Relaxed crystal structures

In2SnSe4 (C2/m), relaxed in r2SCAN+rVV10:
{"group": "C2/m", "cell": {"a": 14.916, "b": 4.05, "c": 6.808, "beta": 113.47}, "sites": [["In", "4i", 0.2659, 0, 0.2827], ["Sn", "2a", 0, 0, 0], ["Se", "4i", 0.1302, 0, 0.4623], ["Se", "4i", 0.3563, 0, 0.0085]]}

In2SnSe4 (Pnma), relaxed in r2SCAN+rVV10:
{"group": "Pnma", "cell": {"a": 12.079, "b": 4.013, "c": 14.533}, "sites": [["Sn", "4c", 0.7932, 0.25, 0.6688], ["In", "4c", 0.4148, 0.25, 0.1013], ["In", "4c", 0.4445, 0.25, 0.6012], ["Se", "4c", 0.2029, 0.25, 0.1654], ["Se", "4c", 0.1256, 0.25, 0.4671], ["Se", "4c", 0.5209, 0.25, 0.7858], ["Se", "4c", 0.4039, 0.25, 0.4214]]}

YInSe2 (R-3m), relaxed in r2SCAN+rVV10:
{"group": "R-3m", "cell": {"a": 4.107, "c": 23.024}, "sites": [["Y", "3a", 0, 0, 0], ["In", "3b", 0, 0, 0.5], ["Se", "6c", 0, 0, 0.2633]]}
